Relaxed structures from a DFT study of gaseous Hf(OiPr)4; name: tetraisopropoxohafnium

They can include metastable forms and fragments. An ion may have rearranged or come apart. Learned potentials proposed many of the starting structures.

The neutral form of Hf(OiPr)4 (12 C, 28 H, 1 Hf and 4 O atoms, singlet), relaxed in ωB97X-D3(BJ):
45
pbc="F F F"
Hf -0.135 0.014 -0.064
C 1.433 -0.732 -3.479
C 0.769 -1.805 -2.62
C 1.778 -2.803 -2.061
O 0.064 -1.199 -1.564
H 1.956 -1.176 -4.341
H 2.169 -0.172 -2.878
H 0.681 -0.022 -3.856
H 0.035 -2.353 -3.242
H 2.524 -2.278 -1.442
H 2.307 -3.33 -2.872
H 1.269 -3.55 -1.433
C 2.549 0.653 2.703
C 2.81 0.8 1.207
C 3.849 -0.198 0.701
O 1.611 0.634 0.495
H 1.795 1.384 3.034
H 3.47 0.816 3.285
H 2.169 -0.357 2.924
H 3.181 1.824 1.01
H 3.996 -0.081 -0.384
H 3.51 -1.229 0.896
H 4.819 -0.05 1.202
C -1.029 -1.025 3.786
C -1.844 -1.138 2.501
C -3.011 -0.155 2.468
O -1.008 -0.924 1.391
H -0.62 -0.006 3.888
H -0.187 -1.734 3.771
H -1.651 -1.24 4.67
H -2.245 -2.167 2.428
H -2.637 0.88 2.536
H -3.572 -0.256 1.527
H -3.703 -0.331 3.307
C -3.512 2.027 -1.023
C -2.06 2.33 -1.381
C -1.768 2.094 -2.86
O -1.204 1.539 -0.595
H -3.682 2.185 0.053
H -3.748 0.976 -1.259
H -4.203 2.674 -1.586
H -1.852 3.391 -1.143
H -0.714 2.323 -3.084
H -2.404 2.729 -3.498
H -1.955 1.039 -3.118

The cation of Hf(OiPr)4 (12 C, 28 H, 1 Hf and 4 O atoms, charge +1, doublet), relaxed in ωB97X-D3(BJ):
45
pbc="F F F"
Hf -0.289 -0.406 -0.27
C 1.119 -0.717 -3.364
C 0.836 -2.083 -2.768
C 2.154 -2.791 -2.22
O 0.032 -2.067 -1.666
H 1.765 -0.818 -4.248
H 1.634 -0.068 -2.636
H 0.18 -0.235 -3.674
H 0.419 -2.817 -3.486
H 2.623 -2.143 -1.467
H 2.805 -2.894 -3.101
H 1.917 -3.776 -1.802
C 2.371 0.739 2.281
C 2.631 0.7 0.783
C 3.846 -0.137 0.409
O 1.482 0.17 0.119
H 1.482 1.349 2.507
H 3.229 1.178 2.812
H 2.207 -0.279 2.671
H 2.768 1.728 0.406
H 3.998 -0.142 -0.681
H 3.723 -1.174 0.761
H 4.754 0.275 0.874
C -1.001 -1.134 3.635
C -1.939 -1.289 2.447
C -3.12 -0.331 2.486
O -1.205 -1.078 1.239
H -0.613 -0.104 3.688
H -0.15 -1.828 3.554
H -1.532 -1.351 4.574
H -2.31 -2.327 2.405
H -2.767 0.713 2.517
H -3.761 -0.462 1.601
H -3.733 -0.511 3.383
C -1.399 3.27 -1.12
C -2.069 2.005 -1.634
C -3.487 1.822 -1.114
O -1.279 0.875 -1.257
H -0.369 3.35 -1.499
H -1.371 3.269 -0.017
H -1.956 4.162 -1.446
H -2.08 2.019 -2.738
H -3.925 0.886 -1.492
H -4.127 2.656 -1.44
H -3.492 1.795 -0.013

The anion of Hf(OiPr)4 (12 C, 28 H, 1 Hf and 4 O atoms, charge -1, doublet), relaxed in ωB97X-D3(BJ):
45
pbc="F F F"
Hf 0.103 0.734 -0.339
C 2.637 -0.346 -3.044
C 1.291 -1.023 -2.767
C 1.473 -2.302 -1.944
O 0.423 -0.142 -2.123
H 3.326 -1.022 -3.582
H 3.092 -0.042 -2.089
H 2.483 0.558 -3.656
H 0.842 -1.31 -3.744
H 1.934 -2.053 -0.975
H 2.113 -3.035 -2.467
H 0.492 -2.768 -1.751
C 2.781 -1 1.975
C 2.753 0.424 1.411
C 4.167 0.97 1.195
O 2.045 0.453 0.212
H 1.748 -1.348 2.128
H 3.317 -1.046 2.939
H 3.281 -1.679 1.262
H 2.247 1.064 2.166
H 4.116 1.991 0.784
H 4.708 0.338 0.469
H 4.744 0.996 2.137
C -1.422 -0.726 3.445
C -1.626 0.205 2.245
C -2.234 1.544 2.667
O -0.408 0.407 1.595
H -0.714 -0.27 4.158
H -0.994 -1.685 3.11
H -2.372 -0.929 3.97
H -2.347 -0.277 1.551
H -1.547 2.071 3.352
H -3.951 2.634 -0.907
H -3.205 1.408 3.176
C -4.126 1.604 -1.259
C -2.817 0.994 -1.77
C -3.024 -0.437 -2.275
O -1.857 1.02 -0.767
H -2.387 2.17 1.775
H -4.504 1.015 -0.405
H -4.902 1.626 -2.045
H -2.474 1.604 -2.636
H -2.062 -0.84 -2.624
H -3.756 -0.477 -3.102
H -3.39 -1.074 -1.451
